Relaxed structures: amorphous In53Ga37Zr10 oxide

A learned potential made each cell by melting and quenching, and DFT then relaxed it at 0 K.

A cell of the glass, with its volume free (Ga15In21O62Zr4), relaxed in r2SCAN+rVV10:
102
Lattice="10.8636 0 0 0 10.8636 0 0 0 10.8636" pbc="T T T"
Ga 0.735 0.015 0.181
O 0.023 4.938 0.275
O 8.043 4.311 0.389
O 4.971 5.145 0.375
O 10.007 7.181 0.373
O 1.137 9.019 0.555
O 6.12 0.02 0.778
Ga 9.259 8.759 0.763
Ga 4.433 3.388 0.945
O 5.833 7.677 0.97
O 9.85 10.563 1.088
Ga 7.982 0.189 1.193
In 1.11 3.344 1.214
O 3.633 9.595 1.372
Ga 5.43 9.391 1.611
O 3.008 2.535 1.767
O 1.423 0.344 1.985
Ga 10.544 6.15 1.982
O 7.938 9.262 1.96
In 8.078 3.271 2.143
O 5.917 3.643 2.335
O 10.304 2.556 2.375
In 5.12 6.241 2.379
Zr 1.89 9.008 2.52
O 1.142 7.116 2.645
O 7.925 1.245 2.732
O 8.987 6.61 2.833
O 0.759 4.725 2.908
In 10.383 0.522 3.025
Ga 2.824 1.144 3.08
O 3.721 4.868 3.173
O 3.534 7.637 3.334
O 5.837 9.482 3.441
O 4.635 1.523 3.585
O 10.845 9.424 3.552
Ga 4.718 3.382 3.774
In 7.819 8.414 3.803
O 8.765 4.113 3.897
O 6.528 6.626 3.928
O 2.694 10.329 4.011
In 6.452 0.58 4.11
Zr 2.194 5.969 4.117
O 1.816 2.215 4.306
Zr 10.745 3.451 4.379
Ga 8.18 5.782 4.401
In 4.191 9.119 4.725
O 10.314 1.428 4.942
O 8.202 10.253 4.909
O 8.962 7.358 5.338
O 1.226 4.665 5.446
O 1.397 7.432 5.441
In 10.688 8.767 5.492
O 4.995 3.505 5.55
O 3.737 6.058 5.737
Ga 8.809 0.888 5.814
O 7.405 2.12 5.767
O 5.361 10.821 5.815
In 1.786 1.299 6.146
O 9.793 3.84 6.222
O 7.511 5.374 6.305
In 5.374 5.241 6.642
O 0.992 10.325 6.551
O 3.873 8.689 6.682
In 5.437 1.879 6.84
Ga 8.082 3.606 6.937
In 2.61 7.133 7.115
O 3.448 1.61 7.438
In 0.541 4.465 7.438
In 8.654 6.912 7.414
O 9.958 8.676 7.522
O 8.983 0.794 7.601
In 5.38 9.657 7.576
O 7.06 8.359 7.842
O 0.837 2.405 7.852
O 6.349 3.555 7.86
Ga 0.758 9.805 8.276
O 6.244 0.48 8.4
O 2.135 5.518 8.413
O 10.277 5.947 8.55
In 8.504 9.9 8.505
O 5.054 5.961 8.721
O 1.688 8.263 8.685
O 8.936 3.605 8.755
In 9.876 1.811 9.208
In 2.449 2.03 9.236
O 7.736 6.073 9.327
O 4.911 8.883 9.471
O 10.415 10.518 9.472
O 2.168 10.807 9.583
In 6.484 4.295 9.809
Ga 3.539 5.442 9.822
Zr 6.378 7.559 9.866
Ga 9.284 5.046 10.023
In 0.829 6.794 10.002
Ga 6.301 1.049 10.114
O 7.96 8.89 10.233
In 3.033 8.954 10.328
O 5.339 2.561 10.384
O 2.897 3.737 10.371
O 8.129 1.258 10.484
O 0.624 1.919 10.588
O 2.776 6.833 10.775

A cell of the glass, with its volume free (Ga15In21O62Zr4), relaxed in r2SCAN+rVV10:
102
Lattice="10.9895 0 0 0 10.9895 0 0 0 10.9895" pbc="T T T"
O 3.709 10.873 0.045
O 2.294 5.002 0.575
Ga 1.903 0.016 0.723
O 5.31 5.426 0.696
O 5.166 2.635 0.777
Ga 3.968 4.075 0.825
O 5.012 8.593 0.78
O 1.8 1.878 1.022
O 7.913 6.764 1.248
Ga 7.077 5.052 1.257
O 0.158 10.032 1.266
In 6.929 1.758 1.45
Ga 9.825 2.894 1.722
O 8.06 3.564 1.728
O 6.616 10.719 1.823
O 0.258 6.667 1.909
In 1.471 8.378 2.019
In 5.073 7.028 2.148
In 4.635 10.292 2.16
O 9.11 1.274 2.345
O 2.588 10.07 2.364
In 1.84 5.384 2.543
O 3.293 3.868 2.683
In 9.379 6.981 2.714
O 3.049 7.112 2.662
O 0.188 3.662 2.832
Zr 2.051 2.214 3.017
O 8.698 8.853 3
O 3.753 1.14 3.129
O 6.415 5.527 3.094
In 10.132 10.449 3.083
O 0.756 0.766 3.641
O 6.319 1.901 3.569
O 5.453 8.75 3.577
O 0.526 8.867 3.957
In 8.127 1.558 4.36
Ga 10.656 4.382 4.518
Ga 4.769 1.766 4.576
O 1.481 5.368 4.642
O 9.79 6.083 4.566
In 7.409 8.995 4.617
In 2.168 10.417 4.602
O 9.075 3.348 4.749
O 8.897 10.708 4.859
Zr 6.124 5.092 5.006
O 2.142 2.709 5.09
O 4.251 5.899 5.18
O 4.786 3.463 5.312
In 1.087 7.371 5.292
Ga 3.087 4.371 5.446
In 4.628 7.94 5.368
O 3.964 0.363 5.544
O 6.649 7.073 5.454
O 2.725 8.602 5.571
O 1.078 0.042 6.293
O 0.057 3.75 6.29
O 7.485 1.747 6.389
O 8.725 8.562 6.356
O 5.764 9.453 6.412
Ga 1.018 1.976 6.467
O 7.601 4.86 6.487
In 9.028 6.524 6.609
Zr 8.971 3.063 6.848
In 9.804 10.466 6.812
O 0.142 6.681 6.996
O 10.213 1.532 7.171
O 2.555 4.748 7.2
Ga 4.523 10.684 7.168
Ga 0.728 5.003 7.486
In 7.172 8.802 7.863
O 5.256 1.089 8.123
O 1.87 1.788 8.123
O 9.462 4.723 8.123
O 5.295 4.949 8.137
O 8.157 10.623 8.173
Ga 1.55 10.834 8.213
Ga 7.128 1.157 8.326
O 0.081 9.576 8.253
O 3.198 9.96 8.257
O 7.698 2.916 8.622
Zr 7.139 4.85 8.569
O 7.832 6.926 8.585
Ga 3.604 4.936 8.733
O 0.833 4.563 9.274
O 3.187 6.669 9.298
O 5.741 9.133 9.284
O 3.479 3.403 9.903
In 3.78 8.712 9.948
In 1.366 2.595 10.036
Ga 9.923 4.625 9.952
O 1.007 0.295 10.053
In 4.657 1.517 10.077
O 6.792 0.892 10.337
O 10.296 6.471 10.28
In 10.658 9.56 10.259
O 8.02 5.041 10.436
In 1.405 6.431 10.379
Ga 8.531 7.033 10.439
O 8.668 8.901 10.518
O 1.723 8.487 10.801
O 10.395 3.135 10.958
In 6.811 9.809 10.952

A cell of the glass, with its volume free (Ga14In20O59Zr4), relaxed in r2SCAN+rVV10:
97
Lattice="10.7126 0 0 0 10.7126 0 0 0 10.7126" pbc="T T T"
In 1.651 10.464 0.01
In 7.72 6.744 0.144
Ga 6.493 10.185 0.24
O 8.331 10.358 0.173
In 0.591 7.13 0.361
O 5.173 3.503 0.671
O 0.154 0.886 0.926
O 5.603 1.009 0.857
O 5.542 6.101 0.919
Zr 4.458 7.923 1.009
O 2.786 1.27 1.088
O 8.441 2.589 1.191
O 1.036 3.655 1.337
Ga 9.13 9.158 1.346
O 2.906 9.344 1.436
O 9.883 5.891 1.496
O 0.205 8.724 1.686
O 5.637 9.418 1.831
O 2.391 6.878 1.89
O 7.937 7.663 1.995
Ga 1.283 1.961 2.111
In 6.551 2.545 2.056
In 9.735 3.902 2.077
In 4.131 0.251 2.407
Ga 5.643 5.613 2.757
O 7.074 4.532 2.947
O 8.387 9.863 2.917
O 5.22 7.354 3.223
Zr 1.718 8.674 3.157
O 4.137 4.712 3.324
Ga 2.61 5.752 3.337
Ga 6.88 8.67 3.336
O 5 1.877 3.402
O 10.548 2.37 3.43
In 9.277 6.666 3.402
O 2.415 1.741 3.611
In 9.36 0.711 3.734
O 0.642 10.302 3.916
O 7.602 1.872 3.96
O 3.249 9.802 4.014
O 9.503 4.685 4.143
O 1.7 4.46 4.271
O 0.153 7.672 4.345
Zr 3.64 3.127 4.613
O 2.623 7.187 4.587
O 7.792 7.406 4.637
O 5.964 9.615 4.63
In 7.689 3.791 4.929
Ga 2.18 0.442 5.058
In 5.926 0.926 5.091
In 4.435 8.236 5.209
Zr 0.253 3.483 5.357
O 5.69 3.393 5.47
Ga 10.632 9.297 5.569
O 9.351 10.599 5.67
O 3.848 1.26 5.81
O 1.334 1.958 6.099
In 1.032 6.588 6.14
O 9.176 2.76 6.312
O 1.588 9.821 6.273
O 3.288 3.987 6.446
O 5.522 6.773 6.393
Ga 7.409 6.96 6.369
O 7.607 5.093 6.73
O 7.028 0.765 6.791
O 0.039 4.89 6.792
O 10.316 7.996 6.888
Ga 8.867 1.045 7.044
In 5.189 4.732 7
O 4.347 9.253 7.05
O 2.509 7.086 7.458
In 2.907 2.127 7.589
O 7.688 8.07 7.823
In 2.51 9.202 8.037
In 8.873 4.148 8.153
Ga 6.355 1.42 8.349
O 4.971 2.593 8.432
In 5.751 8.636 8.362
O 9.733 0.278 8.499
In 9.592 8.917 8.592
O 7.928 2.289 8.781
O 4.623 5.391 8.897
O 2.815 0.402 9.02
Ga 3.033 6.318 9.014
O 5.926 10.579 9.21
O 2.533 3.118 9.4
O 10.203 3.432 9.576
O 0.987 8.851 9.551
O 7.449 5.092 9.69
O 3.682 7.881 9.839
O 1.535 5.717 9.918
Ga 1.137 3.91 10.208
Ga 5.698 4.768 10.247
In 9.288 1.527 10.28
In 4.095 2.016 10.35
O 9.374 7.865 10.365
O 6.234 8.269 10.394

A cell of the glass, with its volume free (Ga14In22O62Zr4), relaxed in r2SCAN+rVV10:
102
Lattice="10.9655 0 0 0 10.9655 0 0 0 10.9655" pbc="T T T"
Ga 8.057 5.349 0.065
In 5.563 7.289 0.208
In 7.811 1.122 0.349
In 1.865 4.765 0.327
O 8.31 3.407 0.439
In 1.113 7.919 0.498
Ga 3.338 10.018 0.461
Ga 8.701 8.521 0.63
O 0.076 3.777 0.828
O 4.167 8.539 1.134
O 1.601 9.842 1.059
Ga 0.301 1.985 1.389
O 7.012 8.401 1.443
O 10.212 7.891 1.509
O 5.364 3.18 1.608
O 4.081 0.115 1.857
O 8.206 5.71 1.95
O 2.034 6.669 1.911
Zr 3.596 2.106 1.952
O 9.561 1.744 2.076
O 5.075 6.241 2.053
O 2.709 4.086 2.204
O 7.395 0.259 2.329
O 1.661 1.428 2.402
In 9.141 3.903 2.405
In 5.738 10.017 2.633
Ga 3.662 7.444 2.734
O 10.486 10.113 3.107
In 1.617 10.447 3.114
In 4.714 4.478 3.22
In 6.878 7.018 3.192
O 10.948 3.873 3.501
In 1.512 5.254 3.512
Zr 9.072 0.415 3.582
In 10.253 8.003 3.573
O 5.162 8.311 3.739
O 2.598 8.738 3.809
O 4.07 2.474 3.858
O 3.381 5.873 4.279
O 8.311 8.102 4.306
O 8.569 3.478 4.439
O 6.185 5.395 4.412
O 0.331 6.545 4.62
O 5.101 10.669 4.761
O 10.465 1.254 4.942
O 2.289 0.191 5.133
Ga 10.551 3.088 5.126
O 8 0.121 5.273
Ga 7.438 4.574 5.368
Zr 3.783 9.218 5.446
O 10.709 9.017 5.478
In 3.148 2.12 5.684
O 1.382 3.427 5.865
Ga 6.38 10.595 6.033
O 4.396 3.85 6.058
Ga 3.943 5.706 6.069
In 0.525 10.817 6.248
O 4.5 7.503 6.314
In 8.889 8.89 6.411
In 0.695 7.373 6.532
O 7.934 6.082 6.607
O 2.103 8.887 6.772
O 9.829 3.185 6.927
O 6.958 9.058 6.941
O 7.257 3.584 6.971
In 8.422 1.589 7.159
O 2.347 5.892 7.202
O 6.439 0.958 7.296
Ga 1.137 4.417 7.414
O 10.684 5.651 7.425
O 4.267 10.203 7.403
O 9.597 10.792 7.36
Ga 8.948 4.768 7.481
Ga 5.463 3.727 7.564
In 6.254 7.228 7.565
O 3.448 1.873 7.77
O 5.038 5.523 7.824
O 10.187 8.144 8.081
O 1.162 0.051 8.293
Ga 2.662 9.784 8.375
Zr 5.088 0.766 8.795
In 3.433 6.814 8.838
O 1.028 3.592 9.04
O 5.538 2.811 9.127
Ga 10.112 6.668 9.224
O 5.208 7.935 9.234
O 8.842 1.587 9.316
O 9.099 4.927 9.327
In 2.071 1.767 9.366
In 10.218 10.798 9.364
O 2.344 8.431 9.629
O 3.366 10.958 9.852
In 10.058 3.157 9.982
O 0.643 6.295 10.248
O 8.627 7.14 10.343
O 6.096 0.431 10.437
O 3.569 5.543 10.444
O 6.367 5.514 10.42
O 0.312 1.332 10.588
In 4.985 4.001 10.721
O 3.075 2.753 10.94
O 9.006 10.206 10.905

A cell of the glass, with its volume free (Ga15In21O62Zr4), relaxed in r2SCAN+rVV10:
102
Lattice="10.9083 0 0 0 10.9083 0 0 0 10.9083" pbc="T T T"
O 6.279 4.369 0.128
O 2.132 7.398 0.442
O 5.011 6.514 0.571
O 5.566 10.025 0.569
In 8.919 8.81 0.738
O 0.488 5.017 0.815
O 8.625 5.739 0.852
O 2.514 10.02 0.87
Ga 7.066 0.313 1.029
In 10.356 3.238 1.108
O 8.342 2.1 1.184
O 7.049 7.891 1.213
O 3.46 1.567 1.336
O 3.363 4.477 1.346
O 10.423 0.031 1.356
In 1.449 0.792 1.487
Zr 6.726 5.814 1.573
O 10.433 8.008 1.727
In 3.403 6.472 1.996
In 1.413 8.601 2.164
O 7.997 9.961 2.344
In 4.409 10.441 2.298
O 6.026 1.024 2.446
In 10.203 6.061 2.421
Ga 3.09 3.066 2.474
O 1.264 2.517 2.72
O 3.501 8.514 2.82
O 9.819 4.063 3.02
O 6.617 4.334 2.959
In 7.427 2.462 3.068
O 1.277 6.542 3.113
Ga 7.093 8.33 3.162
O 0.989 10.328 3.325
In 9.704 10.73 3.316
O 5.863 6.712 3.361
O 8.556 7.186 3.604
O 3.459 0.372 4.014
O 4.073 3.266 3.999
O 3.637 5.89 4.098
O 8.975 1.627 4.216
O 5.943 9.309 4.268
In 10.875 3.005 4.537
Zr 5.432 4.864 4.569
In 4.251 7.918 4.657
Ga 1.811 0.143 4.794
Ga 1.798 5.901 4.785
O 9.736 9.414 4.904
O 6.371 2.732 5.059
In 4.632 1.614 5.168
Ga 9.23 7.65 5.295
O 0.39 1.115 5.46
O 1.448 4.244 5.485
O 2.244 7.502 5.598
O 10.499 6.342 5.71
O 6.623 5.255 6.049
In 7.945 2.315 6.237
O 9.708 3.378 6.388
In 6.4 9.463 6.445
O 2.151 10.17 6.407
O 7.82 7.858 6.489
In 10.029 10.675 6.544
O 7.936 0.176 6.638
O 4.826 8.08 6.589
O 5.089 0.251 6.74
O 3.046 1.968 6.678
O 3.849 5.135 6.781
Ga 1.429 8.504 6.832
Ga 10.23 5.104 7.024
O 10.547 8.757 7.282
Ga 3.362 0.257 7.441
Ga 7.146 6.358 7.402
Zr 2.661 3.811 7.516
O 0.669 4.152 8.057
O 8.71 5.538 8.096
In 3.889 6.953 8.051
O 7.948 2.355 8.36
O 10.079 0.607 8.482
O 2.02 8.03 8.472
In 10.269 2.662 8.622
O 6.526 9.434 8.652
In 7.486 0.309 8.755
O 5.959 6.569 8.821
Ga 10.442 8.194 9.031
O 3.823 2.985 9.206
O 2.992 10.884 9.199
O 2.797 5.443 9.271
O 10.892 6.428 9.345
O 4.111 8.411 9.724
O 8.747 7.791 9.803
Ga 9.196 5.825 9.946
O 9.418 3.882 10.115
Ga 2.398 9.104 10.075
O 0.373 9.473 10.078
Zr 5.934 8.272 10.244
In 4.203 1.229 10.314
O 6.278 1.311 10.306
In 7.526 3.01 10.325
Ga 10.348 0.185 10.363
In 4.369 4.666 10.396
Ga 1.397 5.946 10.436
O 0.357 1.854 10.602
O 8.45 10.628 10.56

A cell of the glass, with its volume free (Ga15In21O62Zr4), relaxed in r2SCAN+rVV10:
102
Lattice="10.9584 0 0 0 10.9584 0 0 0 10.9584" pbc="T T T"
O 1.209 0.691 0.004
Ga 0.578 2.522 0.048
O 2.443 3.086 0.024
In 3.022 5.114 0.025
In 5.916 6.509 0.017
O 7.029 4.535 0.248
O 9.665 8.61 0.378
In 3.472 1.267 0.555
In 2.887 8.596 0.598
In 10.806 10.245 0.748
In 9.106 4.142 0.783
O 5.38 2.267 0.858
In 6.113 9.994 0.973
O 9.196 6.211 1.095
O 6.701 7.924 1.374
O 4.031 10.392 1.44
O 4.833 5.443 1.49
Ga 8.516 7.885 1.631
O 0.17 3.248 1.808
O 2.103 5.47 1.851
O 1.19 9.418 2.148
In 6.094 3.818 2.297
O 7.494 10.465 2.311
O 2.52 1.351 2.438
O 10.092 0.298 2.499
O 8.201 3.279 2.494
O 3.57 8.028 2.467
Ga 0.953 4.613 2.959
In 8.179 1.187 3.102
Zr 3.671 6.194 3.092
In 0.465 1.715 3.258
In 2.898 10.109 3.258
O 9.139 8.112 3.366
O 4.359 3.962 3.535
Ga 3.298 2.52 3.583
O 10.351 5.189 3.732
O 6.355 2.056 3.795
In 10.553 9.616 3.866
O 6.986 5.353 3.992
O 1.658 3.247 4.193
In 8.711 4.162 4.442
O 2.011 5.828 4.393
O 1.255 0.181 4.527
O 9.683 2.221 4.628
In 7.663 7.306 4.609
O 4.67 6.489 4.811
O 3.797 1.329 4.951
O 6.582 8.966 5.104
O 3.368 9.302 5.068
O 0.578 8.416 5.207
In 0.081 6.448 5.265
O 9.096 10.595 5.277
Zr 5.612 2.121 5.57
Ga 5.835 5.208 5.595
In 2.557 4.481 5.906
O 9.041 6.365 5.882
Ga 2.216 0.976 6.025
O 7.226 3.634 6.025
Ga 9.895 1.093 6.128
In 4.851 8.165 6.106
Ga 7.497 10.117 6.198
O 4.632 3.969 6.274
Ga 1.974 8.994 6.318
O 6.646 0.763 6.463
O 6.459 6.598 6.649
O 0.63 5.016 6.696
O 2.456 2.64 6.902
O 0.517 0.749 6.955
O 2.971 7.543 7.044
O 2.769 10.605 7.289
O 9.078 1.759 7.627
Ga 7.883 3.157 7.681
O 8.245 9.152 7.69
O 5.444 9.493 7.676
In 8.18 6.489 7.852
O 0.746 9.075 7.853
O 8.95 4.547 8.221
Zr 0.075 4.305 8.524
Ga 9.963 8.948 8.461
Zr 1.267 0.135 8.808
In 3.076 3.056 8.808
Ga 4.109 10.217 8.805
O 9.956 7.138 8.899
In 2.202 7.327 8.903
O 0.76 2.469 9.04
O 2.019 5.099 8.952
O 6.947 2.386 9.067
Ga 6.693 9.088 9.073
O 3.533 1.015 9.368
O 7.021 7.281 9.412
O 10.291 10.532 9.459
In 8.596 0.99 9.569
O 4.6 4.212 9.613
O 2.513 9.526 9.656
O 5.114 9.369 10.201
O 7.437 10.418 10.172
Ga 5.969 3.25 10.347
O 10.711 4.861 10.436
O 3.835 6.973 10.401
O 1.217 7.401 10.732
Ga 10.422 6.823 10.762
O 9.599 2.245 10.867
